Relaxed structures: P63/mmc Ta2GaC(0001) on Pmc21 AlGaN2(100) [wurtzite (11-20)]

10 cells of Ta2GaC(0001) on 3 of AlGaN2(100), with [1-100] along [010]; the film is strained by +1.3% and −1.4% in the plane and +0.1% along its normal. The learned potential PET-MAD placed the film on the substrate, for up to three pairs of terminations. DFT then relaxed up to 6 Å on each side of the interface, with the rest of the substrate held and the rest of the film rigid, and the same atoms of each slab alone.

The interface (36 Al, 20 C, 56 Ga, 72 N and 40 Ta atoms), relaxed in r2SCAN+rVV10:
224
Lattice="0 5.4351 0 -15.2632 0 0 0 0 44.8" pbc="T T F"
N -12.029 1.844 7.057
N -6.941 1.844 7.057
N -1.853 1.844 7.057
N -14.574 3.591 7.057
N -9.486 3.591 7.057
N -4.398 3.591 7.057
Al -10.269 1.993 7.269
Al -5.181 1.993 7.269
Al -0.094 1.993 7.269
Al -12.814 3.441 7.272
Al -7.726 3.441 7.272
Al -2.639 3.441 7.272
N -14.666 0.937 8.625
Ga -12.71 0.9 8.574
N -9.578 0.937 8.625
Ga -7.622 0.9 8.574
N -4.49 0.937 8.625
Ga -2.534 0.9 8.574
Ga -15.253 4.534 8.575
N -12.123 4.497 8.627
Ga -10.166 4.534 8.575
N -7.035 4.497 8.627
Ga -5.078 4.534 8.575
N -1.947 4.497 8.627
Al -15.261 1.819 10.216
N -12.069 1.841 10.191
Al -10.173 1.819 10.216
N -6.981 1.841 10.191
Al -5.085 1.819 10.216
N -1.893 1.841 10.191
N -14.613 3.593 10.191
Al -12.718 3.615 10.217
N -9.526 3.593 10.191
Al -7.63 3.615 10.217
N -4.438 3.593 10.191
Al -2.542 3.615 10.217
N -14.675 0.94 11.769
Ga -12.716 0.913 11.765
N -9.587 0.94 11.769
Ga -7.629 0.913 11.765
N -4.5 0.94 11.769
Ga -2.541 0.913 11.765
Ga -15.26 4.521 11.765
N -12.131 4.494 11.769
Ga -10.172 4.521 11.765
N -7.043 4.494 11.769
Ga -5.084 4.521 11.765
N -1.956 4.494 11.769
Al -10.176 1.816 13.334
Al -5.088 1.816 13.334
Al 0 1.816 13.334
N -12.064 1.854 13.334
N -6.976 1.854 13.334
N -1.889 1.854 13.334
N -14.608 3.581 13.334
Al -12.72 3.619 13.334
N -9.52 3.581 13.334
Al -7.632 3.619 13.334
N -4.433 3.581 13.334
Al -2.544 3.619 13.334
N -14.683 0.944 14.905
Ga -12.722 0.915 14.905
N -9.595 0.944 14.905
Ga -7.634 0.915 14.905
N -4.507 0.944 14.905
Ga -2.546 0.915 14.905
N -12.139 4.491 14.905
Ga -10.178 4.52 14.905
N -7.051 4.491 14.905
Ga -5.09 4.52 14.905
N -1.963 4.491 14.905
Ga -0.002 4.52 14.905
Al -10.176 1.816 16.476
Al -5.088 1.816 16.476
Al 0 1.816 16.476
N -12.064 1.854 16.476
N -6.976 1.854 16.476
N -1.889 1.854 16.476
N -14.608 3.581 16.476
Al -12.72 3.619 16.476
N -9.52 3.581 16.476
Al -7.632 3.619 16.476
N -4.433 3.581 16.476
Al -2.544 3.619 16.476
N -14.683 0.944 18.046
Ga -12.722 0.915 18.046
N -9.595 0.944 18.046
Ga -7.634 0.915 18.046
N -4.507 0.944 18.046
Ga -2.546 0.915 18.046
N -12.139 4.491 18.046
Ga -10.178 4.52 18.046
N -7.051 4.491 18.046
Ga -5.09 4.52 18.046
N -1.963 4.491 18.046
Ga -0.002 4.52 18.046
Al -15.261 1.805 19.62
Al -10.178 1.823 19.649
Al -5.097 1.819 19.573
N -12.068 1.857 19.617
N -6.99 1.862 19.606
N -1.883 1.851 19.617
N -14.614 3.573 19.605
Al -12.725 3.625 19.621
N -9.527 3.596 19.62
Al -7.636 3.631 19.626
N -4.43 3.573 19.595
Al -2.537 3.618 19.648
N -4.478 0.891 21.067
N -14.697 0.907 21.181
Ga -12.735 0.939 21.191
Ga -7.662 0.926 21.172
Ga -2.536 0.907 21.177
Ga -15.259 4.487 21.186
N -12.148 4.521 21.188
Ga -10.2 4.548 21.17
N -7.048 4.524 21.195
Ga -5.09 4.505 21.156
N -9.605 0.966 21.27
N -1.953 4.487 21.264
Al -5.07 1.774 22.555
N -6.947 1.944 22.635
N -12.032 1.904 22.724
N -14.59 3.453 22.679
N -4.394 3.499 22.65
N -9.519 3.614 22.709
Al -0.057 1.706 22.788
N -1.949 1.844 22.77
Al -12.701 3.66 22.778
Al -7.648 3.679 22.786
Al -10.153 1.84 22.917
Al -2.521 3.645 22.893
N -4.782 0.686 24.069
N -14.695 0.714 24.22
Ga -12.781 1.078 24.261
Ga -6.824 1.111 24.322
Ga -5.067 4.173 24.302
Ga -15.057 4.268 24.321
Ga -10.149 4.432 24.295
Ga -2.915 1.29 24.353
N -7.115 4.484 24.409
N -12.147 4.582 24.361
N -9.799 1.208 24.747
N -2.075 4.213 24.783
Ta -8.325 0.224 26.213
Ta -11.247 0.323 26.311
Ta -14.442 0.572 26.347
Ta -12.785 3.228 26.306
Ta -6.728 3.198 26.305
Ta -5.075 0.528 26.374
Ta -9.743 2.964 26.39
Ta -3.529 3.207 26.365
Ta -2.089 0.381 26.536
Ta -0.699 3.2 26.465
C -8.204 2.118 27.497
C -11.304 2.166 27.517
C -5.179 2.277 27.544
C -12.861 4.998 27.525
C -6.658 4.998 27.487
C -14.313 2.292 27.575
C -9.761 4.879 27.582
C -3.663 4.976 27.646
C -2.141 2.221 27.698
C -0.56 4.955 27.689
Ta -12.786 1.299 28.784
Ta -9.746 1.274 28.819
Ta -6.724 1.285 28.768
Ta -14.293 4.038 28.815
Ta -11.293 4.006 28.777
Ta -8.211 4.004 28.766
Ta -5.2 4.02 28.786
Ta -0.568 1.349 28.864
Ta -3.685 1.354 28.856
Ta -2.142 4.048 28.89
Ga -14.334 0.386 30.976
Ga -11.281 0.386 30.976
Ga -8.228 0.386 30.976
Ga -5.176 0.386 30.976
Ga -2.123 0.386 30.976
Ga -12.807 3.103 30.976
Ga -9.755 3.103 30.976
Ga -6.702 3.103 30.976
Ga -3.649 3.103 30.976
Ga -0.597 3.103 30.976
Ta -12.807 1.327 33.128
Ta -9.755 1.327 33.128
Ta -6.702 1.327 33.128
Ta -3.65 1.327 33.128
Ta -0.597 1.327 33.128
Ta -14.334 4.044 33.128
Ta -11.281 4.044 33.128
Ta -8.229 4.044 33.128
Ta -5.176 4.044 33.128
Ta -2.123 4.044 33.128
C -14.332 2.236 34.386
C -11.28 2.236 34.386
C -8.227 2.236 34.386
C -5.174 2.236 34.386
C -2.122 2.236 34.386
C -12.806 4.954 34.386
C -9.753 4.954 34.386
C -6.7 4.954 34.386
C -3.648 4.954 34.386
C -0.595 4.954 34.386
Ta -14.333 0.434 35.623
Ta -11.28 0.434 35.623
Ta -8.227 0.434 35.623
Ta -5.175 0.434 35.623
Ta -2.122 0.434 35.623
Ta -12.806 3.152 35.623
Ta -9.754 3.152 35.623
Ta -6.701 3.152 35.623
Ta -3.648 3.152 35.623
Ta -0.596 3.152 35.623
Ga -12.805 1.34 37.75
Ga -9.753 1.34 37.75
Ga -6.7 1.34 37.75
Ga -3.647 1.34 37.75
Ga -0.595 1.34 37.75
Ga -14.332 4.058 37.75
Ga -11.279 4.058 37.75
Ga -8.226 4.058 37.75
Ga -5.174 4.058 37.75
Ga -2.121 4.058 37.75

The strained slab of P63/mmc Ta2GaC(0001) alone (20 C, 20 Ga and 40 Ta atoms), relaxed in r2SCAN+rVV10:
80
Lattice="0 5.4351 0 -15.2632 0 0 0 0 25.6" pbc="T T F"
Ta -14.343 0.429 7.149
Ta -11.29 0.429 7.149
Ta -8.238 0.429 7.149
Ta -5.185 0.429 7.149
Ta -2.132 0.429 7.149
Ta -12.816 3.146 7.149
Ta -9.764 3.146 7.149
Ta -6.711 3.146 7.149
Ta -3.659 3.146 7.149
Ta -0.606 3.146 7.149
C -14.343 2.235 8.325
C -11.29 2.236 8.325
C -8.237 2.235 8.325
C -5.185 2.235 8.325
C -2.132 2.235 8.325
C -12.816 4.953 8.325
C -9.764 4.953 8.325
C -6.711 4.953 8.325
C -3.659 4.953 8.325
C -0.606 4.953 8.325
Ta -12.816 1.324 9.57
Ta -9.764 1.324 9.57
Ta -6.711 1.324 9.57
Ta -3.659 1.324 9.57
Ta -0.606 1.324 9.57
Ta -14.343 4.042 9.57
Ta -11.29 4.042 9.57
Ta -8.237 4.042 9.57
Ta -5.185 4.042 9.57
Ta -2.132 4.042 9.57
Ga -14.343 0.392 11.735
Ga -11.29 0.392 11.735
Ga -8.237 0.392 11.735
Ga -5.185 0.392 11.735
Ga -2.132 0.392 11.735
Ga -12.816 3.109 11.735
Ga -9.764 3.109 11.735
Ga -6.711 3.109 11.735
Ga -3.658 3.109 11.735
Ga -0.606 3.109 11.735
Ta -12.816 1.332 13.888
Ta -9.764 1.332 13.888
Ta -6.711 1.332 13.888
Ta -3.659 1.332 13.888
Ta -0.606 1.332 13.888
Ta -14.343 4.05 13.888
Ta -11.29 4.05 13.888
Ta -8.238 4.05 13.888
Ta -5.185 4.05 13.888
Ta -2.132 4.05 13.888
C -14.341 2.242 15.145
C -11.289 2.242 15.145
C -8.236 2.242 15.145
C -5.183 2.242 15.145
C -2.131 2.242 15.145
C -12.815 4.96 15.145
C -9.762 4.96 15.145
C -6.71 4.96 15.145
C -3.657 4.96 15.145
C -0.604 4.96 15.145
Ta -14.342 0.44 16.383
Ta -11.289 0.44 16.383
Ta -8.236 0.44 16.383
Ta -5.184 0.44 16.383
Ta -2.131 0.44 16.383
Ta -12.816 3.158 16.383
Ta -9.763 3.158 16.383
Ta -6.71 3.158 16.383
Ta -3.658 3.158 16.383
Ta -0.605 3.158 16.383
Ga -12.815 1.346 18.51
Ga -9.762 1.346 18.51
Ga -6.709 1.346 18.51
Ga -3.657 1.346 18.51
Ga -0.604 1.346 18.51
Ga -14.341 4.063 18.51
Ga -11.288 4.063 18.51
Ga -8.236 4.063 18.51
Ga -5.183 4.063 18.51
Ga -2.13 4.063 18.51

The interface (36 Al, 20 C, 56 Ga, 72 N and 40 Ta atoms), relaxed in r2SCAN+rVV10:
224
Lattice="0 5.4351 0 -15.2632 0 0 0 0 44.8" pbc="T T F"
N -14.648 0.947 7.055
N -9.56 0.947 7.055
N -4.472 0.947 7.055
N -12.105 4.485 7.056
N -7.017 4.485 7.056
N -1.93 4.485 7.056
Ga -12.839 0.736 7.235
Ga -7.752 0.736 7.235
Ga -2.664 0.736 7.235
Ga -10.296 4.695 7.235
Ga -5.208 4.695 7.235
Ga -0.12 4.695 7.235
Al -15.259 1.836 8.563
N -12.06 1.845 8.588
Al -10.171 1.836 8.563
N -6.972 1.845 8.588
Al -5.084 1.836 8.563
N -1.884 1.845 8.588
N -14.607 3.588 8.589
Al -12.718 3.597 8.562
N -9.519 3.588 8.589
Al -7.631 3.597 8.562
N -4.431 3.588 8.589
Al -2.543 3.597 8.562
Ga -12.723 0.906 10.188
Ga -7.635 0.906 10.188
Ga -2.547 0.906 10.188
N -14.685 0.953 10.165
N -9.597 0.953 10.165
N -4.509 0.953 10.165
N -12.142 4.481 10.164
Ga -10.18 4.528 10.189
N -7.054 4.481 10.164
Ga -5.092 4.528 10.189
N -1.966 4.481 10.164
Ga -0.004 4.528 10.189
N -12.069 1.85 11.738
Al -10.177 1.818 11.74
N -6.981 1.85 11.738
Al -5.09 1.818 11.74
N -1.894 1.85 11.738
Al -0.002 1.818 11.74
N -14.614 3.585 11.739
Al -12.722 3.617 11.739
N -9.526 3.585 11.739
Al -7.634 3.617 11.739
N -4.438 3.585 11.739
Al -2.546 3.617 11.739
N -14.683 0.944 13.307
Ga -12.722 0.915 13.307
N -9.595 0.944 13.307
Ga -7.634 0.915 13.307
N -4.507 0.944 13.307
Ga -2.546 0.915 13.307
N -12.139 4.491 13.307
Ga -10.178 4.52 13.307
N -7.051 4.491 13.307
Ga -5.09 4.52 13.307
N -1.963 4.491 13.307
Ga -0.002 4.52 13.307
Al -10.176 1.816 14.878
Al -5.088 1.816 14.878
Al 0 1.816 14.878
N -12.064 1.854 14.878
N -6.976 1.854 14.878
N -1.889 1.854 14.878
N -14.608 3.581 14.878
Al -12.72 3.619 14.878
N -9.52 3.581 14.878
Al -7.632 3.619 14.878
N -4.433 3.581 14.878
Al -2.544 3.619 14.878
N -14.683 0.944 16.449
Ga -12.722 0.915 16.449
N -9.595 0.944 16.449
Ga -7.634 0.915 16.449
N -4.507 0.944 16.449
Ga -2.546 0.915 16.449
N -12.139 4.491 16.449
Ga -10.178 4.52 16.449
N -7.051 4.491 16.449
Ga -5.09 4.52 16.449
N -1.963 4.491 16.449
Ga -0.002 4.52 16.449
Al -10.176 1.816 18.02
Al -5.088 1.816 18.02
Al 0 1.816 18.02
N -12.064 1.854 18.02
N -6.976 1.854 18.02
N -1.889 1.854 18.02
N -14.608 3.581 18.02
Al -12.72 3.619 18.02
N -9.52 3.581 18.02
Al -7.632 3.619 18.02
N -4.433 3.581 18.02
Al -2.544 3.619 18.02
Ga -10.192 4.529 19.531
Ga -12.727 0.927 19.606
N -9.583 0.927 19.556
Ga -7.621 0.91 19.613
N -4.499 0.934 19.575
Ga -2.541 0.921 19.602
N -14.684 0.955 19.6
N -12.148 4.503 19.579
N -7.028 4.495 19.585
Ga -5.073 4.513 19.6
N -1.958 4.497 19.586
Ga 0 4.524 19.626
N -9.478 3.542 21.024
Al -10.171 1.815 21.099
Al -7.602 3.609 21.142
N -6.96 1.841 21.221
Al -5.069 1.79 21.152
Al -0.01 1.835 21.169
N -12.059 1.872 21.181
N -1.901 1.862 21.187
N -14.617 3.608 21.245
Al -12.737 3.63 21.155
N -4.444 3.565 21.17
Al -2.546 3.635 21.159
Ga -10.127 4.537 22.47
N -9.529 0.888 22.589
N -12.076 4.565 22.626
N -4.515 0.836 22.668
N -14.658 0.972 22.718
N -7.115 4.478 22.75
N -1.911 4.537 22.69
Ga -2.551 0.929 22.784
Ga -12.728 0.954 22.795
Ga -5.139 4.435 22.802
Ga -7.585 0.945 22.855
Ga -15.221 4.544 22.906
N -9.819 3.384 24.05
Al -10.123 1.528 24.219
Al -5.02 1.682 24.24
N -4.392 3.391 24.199
Al -2.569 3.646 24.167
Al -11.745 3.713 24.227
Al -15.233 1.824 24.272
Al -8.042 3.941 24.301
N -12.056 1.809 24.411
N -1.881 1.879 24.38
N -6.975 1.63 24.728
N -14.835 3.745 24.708
Ta -13.287 2.989 26.228
Ta -11.693 0.489 26.31
Ta -2.529 0.551 26.298
Ta -14.735 0.324 26.443
Ta -8.537 0.524 26.357
Ta -1.001 3.136 26.371
Ta -10.067 3.263 26.42
Ta -4.163 3.326 26.385
Ta -5.673 0.524 26.485
Ta -7.072 3.155 26.537
C -11.646 2.29 27.523
C -13.181 4.879 27.523
C -14.746 2.2 27.601
C -2.592 2.313 27.556
C -1.046 4.946 27.554
C -10.16 5.031 27.572
C -4.047 5.054 27.605
C -8.639 2.292 27.67
C -5.557 2.282 27.719
C -7.134 4.99 27.71
Ta -13.194 1.32 28.792
Ta -10.176 1.338 28.82
Ta -1.03 1.323 28.805
Ta -4.031 1.365 28.849
Ta -14.733 4.02 28.835
Ta -11.709 4.037 28.793
Ta -2.525 4.067 28.817
Ta -7.131 1.38 28.923
Ta -8.665 4.112 28.883
Ta -5.564 4.116 28.892
Ga -14.744 0.426 31.004
Ga -11.691 0.426 31.004
Ga -8.639 0.426 31.004
Ga -5.586 0.426 31.004
Ga -2.533 0.426 31.004
Ga -13.218 3.143 31.004
Ga -10.165 3.143 31.004
Ga -7.112 3.143 31.004
Ga -4.06 3.143 31.004
Ga -1.007 3.143 31.004
Ta -13.218 1.366 33.156
Ta -10.165 1.366 33.156
Ta -7.113 1.366 33.156
Ta -4.06 1.366 33.156
Ta -1.007 1.366 33.156
Ta -14.744 4.084 33.156
Ta -11.692 4.084 33.156
Ta -8.639 4.084 33.156
Ta -5.586 4.084 33.156
Ta -2.534 4.084 33.156
C -14.743 2.276 34.414
C -11.69 2.276 34.414
C -8.637 2.276 34.414
C -5.585 2.276 34.414
C -2.532 2.276 34.414
C -13.216 4.994 34.414
C -10.164 4.994 34.414
C -7.111 4.994 34.414
C -4.058 4.994 34.414
C -1.006 4.994 34.414
Ta -14.743 0.474 35.651
Ta -11.691 0.474 35.651
Ta -8.638 0.474 35.651
Ta -5.585 0.474 35.651
Ta -2.533 0.474 35.651
Ta -13.217 3.192 35.651
Ta -10.164 3.192 35.651
Ta -7.112 3.192 35.651
Ta -4.059 3.192 35.651
Ta -1.006 3.192 35.651
Ga -13.216 1.38 37.778
Ga -10.163 1.38 37.778
Ga -7.111 1.38 37.778
Ga -4.058 1.38 37.778
Ga -1.005 1.38 37.778
Ga -14.742 4.097 37.778
Ga -11.69 4.097 37.778
Ga -8.637 4.097 37.778
Ga -5.584 4.097 37.778
Ga -2.532 4.097 37.778

The interface (36 Al, 20 C, 56 Ga, 72 N and 40 Ta atoms), relaxed in r2SCAN+rVV10:
224
Lattice="0 5.4351 0 -15.2632 0 0 0 0 44.8" pbc="T T F"
N -12.029 1.844 7.074
N -6.941 1.844 7.074
N -1.853 1.844 7.074
N -14.574 3.591 7.074
N -9.486 3.591 7.074
N -4.398 3.591 7.074
Al -10.269 1.993 7.285
Al -5.181 1.993 7.285
Al -0.094 1.993 7.285
Al -12.814 3.441 7.289
Al -7.726 3.441 7.289
Al -2.639 3.441 7.289
N -14.666 0.937 8.642
Ga -12.71 0.9 8.59
N -9.578 0.937 8.642
Ga -7.622 0.9 8.59
N -4.49 0.937 8.642
Ga -2.534 0.9 8.59
Ga -15.253 4.534 8.591
N -12.123 4.497 8.643
Ga -10.166 4.534 8.591
N -7.035 4.497 8.643
Ga -5.078 4.534 8.591
N -1.947 4.497 8.643
Al -15.261 1.819 10.232
N -12.069 1.841 10.208
Al -10.173 1.819 10.232
N -6.981 1.841 10.208
Al -5.085 1.819 10.232
N -1.893 1.841 10.208
N -14.613 3.593 10.208
Al -12.718 3.615 10.233
N -9.526 3.593 10.208
Al -7.63 3.615 10.233
N -4.438 3.593 10.208
Al -2.542 3.615 10.233
N -14.675 0.94 11.785
Ga -12.716 0.913 11.782
N -9.587 0.94 11.785
Ga -7.629 0.913 11.782
N -4.5 0.94 11.785
Ga -2.541 0.913 11.782
Ga -15.26 4.521 11.782
N -12.131 4.494 11.786
Ga -10.172 4.521 11.782
N -7.043 4.494 11.786
Ga -5.084 4.521 11.782
N -1.956 4.494 11.786
Al -10.176 1.816 13.351
Al -5.088 1.816 13.351
Al 0 1.816 13.351
N -12.064 1.854 13.351
N -6.976 1.854 13.351
N -1.889 1.854 13.351
N -14.608 3.581 13.351
Al -12.72 3.619 13.351
N -9.52 3.581 13.351
Al -7.632 3.619 13.351
N -4.433 3.581 13.351
Al -2.544 3.619 13.351
N -14.683 0.944 14.921
Ga -12.722 0.915 14.921
N -9.595 0.944 14.921
Ga -7.634 0.915 14.921
N -4.507 0.944 14.921
Ga -2.546 0.915 14.921
N -12.139 4.491 14.921
Ga -10.178 4.52 14.921
N -7.051 4.491 14.921
Ga -5.09 4.52 14.921
N -1.963 4.491 14.921
Ga -0.002 4.52 14.921
Al -10.176 1.816 16.492
Al -5.088 1.816 16.492
Al 0 1.816 16.492
N -12.064 1.854 16.492
N -6.976 1.854 16.492
N -1.889 1.854 16.492
N -14.608 3.581 16.492
Al -12.72 3.619 16.492
N -9.52 3.581 16.492
Al -7.632 3.619 16.492
N -4.433 3.581 16.492
Al -2.544 3.619 16.492
N -14.683 0.944 18.063
Ga -12.722 0.915 18.063
N -9.595 0.944 18.063
Ga -7.634 0.915 18.063
N -4.507 0.944 18.063
Ga -2.546 0.915 18.063
N -12.139 4.491 18.063
Ga -10.178 4.52 18.063
N -7.051 4.491 18.063
Ga -5.09 4.52 18.063
N -1.963 4.491 18.063
Ga -0.002 4.52 18.063
Al -10.174 1.817 19.63
N -6.977 1.846 19.63
Al -5.087 1.823 19.643
Al -0.002 1.822 19.638
N -12.065 1.855 19.631
N -1.892 1.855 19.622
N -14.606 3.588 19.629
Al -12.718 3.624 19.642
N -9.524 3.583 19.625
Al -7.631 3.614 19.635
N -4.438 3.594 19.637
Al -2.548 3.62 19.625
Ga -12.73 0.915 21.185
N -9.592 0.935 21.191
Ga -7.636 0.898 21.191
Ga -2.547 0.917 21.191
N -14.678 0.95 21.213
N -4.507 0.969 21.234
N -12.136 4.499 21.225
Ga -10.172 4.52 21.195
N -7.048 4.482 21.204
Ga -5.1 4.548 21.202
N -1.961 4.504 21.178
Ga -0.009 4.532 21.189
N -12.059 1.888 22.74
N -1.856 1.873 22.717
N -9.481 3.563 22.725
Al -2.562 3.616 22.733
Al -15.238 1.834 22.806
Al -10.176 1.823 22.754
N -6.989 1.816 22.763
Al -5.106 1.866 22.812
N -14.621 3.599 22.751
Al -12.746 3.63 22.802
Al -7.589 3.588 22.795
N -4.436 3.619 22.763
Ga -12.632 0.885 24.249
N -14.564 0.91 24.326
N -9.711 0.899 24.299
Ga -7.699 0.872 24.301
Ga -2.481 0.991 24.298
Ga -10.127 4.439 24.304
N -6.895 4.48 24.298
N -2.073 4.518 24.269
Ga -0.082 4.5 24.302
N -4.462 1.092 24.399
N -12.107 4.474 24.365
Ga -4.944 4.63 24.353
Ga -2.858 4.113 26.137
Ga -10.403 1.332 26.178
Ga -4.693 1.799 26.236
Ga -6.748 4.021 26.226
Ga -14.367 1.157 26.297
Ga -12.343 4.108 26.279
Ga -7.53 1.434 26.518
Ga -1.736 1.524 26.459
Ga -15.106 3.789 26.487
Ga -9.4 3.853 26.469
Ta -12.309 2.228 28.381
Ta -4.676 4.995 28.418
Ta -9.251 2.223 28.539
Ta -6.167 2.298 28.527
Ta -3.169 2.303 28.515
Ta -13.819 4.967 28.503
Ta -10.786 4.975 28.495
Ta -7.73 4.976 28.495
Ta -1.628 4.977 28.468
Ta -0.105 2.224 28.553
C -9.258 0.432 29.748
C -0.093 0.426 29.744
C -12.305 0.467 29.712
C -6.181 0.462 29.705
C -3.163 0.467 29.69
C -13.802 3.149 29.71
C -10.808 3.155 29.698
C -7.726 3.175 29.74
C -4.67 3.233 29.739
C -1.625 3.184 29.737
Ta -13.822 1.361 30.97
Ta -10.791 1.361 30.963
Ta -7.718 1.364 30.973
Ta -4.67 1.381 30.961
Ta -1.627 1.362 30.971
Ta -12.305 4.068 30.954
Ta -9.259 4.077 30.976
Ta -6.201 4.108 30.974
Ta -3.144 4.109 30.966
Ta -0.089 4.08 30.973
Ga -12.305 2.293 33.111
Ga -9.252 2.293 33.111
Ga -6.199 2.293 33.111
Ga -3.147 2.293 33.111
Ga -0.094 2.293 33.111
Ga -13.831 5.011 33.111
Ga -10.778 5.011 33.111
Ga -7.726 5.011 33.111
Ga -4.673 5.011 33.111
Ga -1.62 5.011 33.111
Ta -13.829 1.362 35.242
Ta -10.776 1.362 35.242
Ta -7.724 1.362 35.242
Ta -4.671 1.362 35.242
Ta -1.618 1.362 35.242
Ta -12.302 4.079 35.242
Ta -9.25 4.079 35.242
Ta -6.197 4.079 35.242
Ta -3.144 4.079 35.242
Ta -0.092 4.079 35.242
C -12.3 0.449 36.483
C -9.247 0.449 36.483
C -6.195 0.449 36.483
C -3.142 0.449 36.483
C -0.089 0.449 36.483
C -13.826 3.166 36.483
C -10.774 3.166 36.483
C -7.721 3.166 36.483
C -4.668 3.166 36.483
C -1.616 3.166 36.483
Ta -12.3 2.262 37.754
Ta -9.248 2.262 37.754
Ta -6.195 2.262 37.754
Ta -3.142 2.262 37.754
Ta -0.09 2.262 37.754
Ta -13.827 4.979 37.754
Ta -10.774 4.979 37.754
Ta -7.721 4.979 37.754
Ta -4.669 4.979 37.754
Ta -1.616 4.979 37.754

The strained slab of P63/mmc Ta2GaC(0001) alone (20 C, 20 Ga and 40 Ta atoms), relaxed in r2SCAN+rVV10:
80
Lattice="0 5.4351 0 -15.2632 0 0 0 0 25.6" pbc="T T F"
Ga -13.826 1.368 7.058
Ga -10.773 1.368 7.058
Ga -7.721 1.368 7.058
Ga -4.668 1.368 7.058
Ga -1.615 1.368 7.058
Ga -12.3 4.085 7.058
Ga -9.247 4.085 7.058
Ga -6.194 4.085 7.058
Ga -3.142 4.085 7.058
Ga -0.089 4.085 7.058
Ta -12.3 2.32 9.26
Ta -9.247 2.32 9.26
Ta -6.194 2.32 9.26
Ta -3.142 2.32 9.26
Ta -0.089 2.32 9.26
Ta -13.826 5.038 9.26
Ta -10.773 5.038 9.26
Ta -7.721 5.038 9.26
Ta -4.668 5.038 9.26
Ta -1.615 5.038 9.26
C -12.3 0.521 10.49
C -9.247 0.521 10.49
C -6.194 0.521 10.49
C -3.142 0.521 10.49
C -0.089 0.521 10.49
C -13.826 3.238 10.49
C -10.773 3.238 10.49
C -7.721 3.238 10.49
C -4.668 3.238 10.49
C -1.615 3.238 10.49
Ta -13.826 1.433 11.726
Ta -10.773 1.433 11.726
Ta -7.721 1.433 11.726
Ta -4.668 1.433 11.726
Ta -1.615 1.433 11.726
Ta -12.3 4.151 11.726
Ta -9.247 4.151 11.726
Ta -6.194 4.151 11.726
Ta -3.142 4.151 11.726
Ta -0.089 4.151 11.726
Ga -12.301 2.357 13.866
Ga -9.248 2.357 13.866
Ga -6.195 2.357 13.866
Ga -3.143 2.357 13.866
Ga -0.09 2.357 13.866
Ga -13.827 5.075 13.866
Ga -10.774 5.075 13.866
Ga -7.722 5.075 13.866
Ga -4.669 5.075 13.866
Ga -1.617 5.075 13.866
Ta -13.825 1.426 15.998
Ta -10.772 1.426 15.998
Ta -7.72 1.426 15.998
Ta -4.667 1.426 15.998
Ta -1.614 1.426 15.998
Ta -12.299 4.143 15.998
Ta -9.246 4.143 15.998
Ta -6.193 4.143 15.998
Ta -3.141 4.143 15.998
Ta -0.088 4.143 15.998
C -12.296 0.513 17.239
C -9.243 0.513 17.239
C -6.191 0.513 17.239
C -3.138 0.513 17.239
C -0.086 0.513 17.239
C -13.822 3.23 17.239
C -10.77 3.23 17.239
C -7.717 3.23 17.239
C -4.665 3.23 17.239
C -1.612 3.23 17.239
Ta -12.296 2.326 18.509
Ta -9.244 2.326 18.509
Ta -6.191 2.326 18.509
Ta -3.139 2.326 18.509
Ta -0.086 2.326 18.509
Ta -13.823 5.043 18.509
Ta -10.77 5.043 18.509
Ta -7.718 5.043 18.509
Ta -4.665 5.043 18.509
Ta -1.612 5.043 18.509
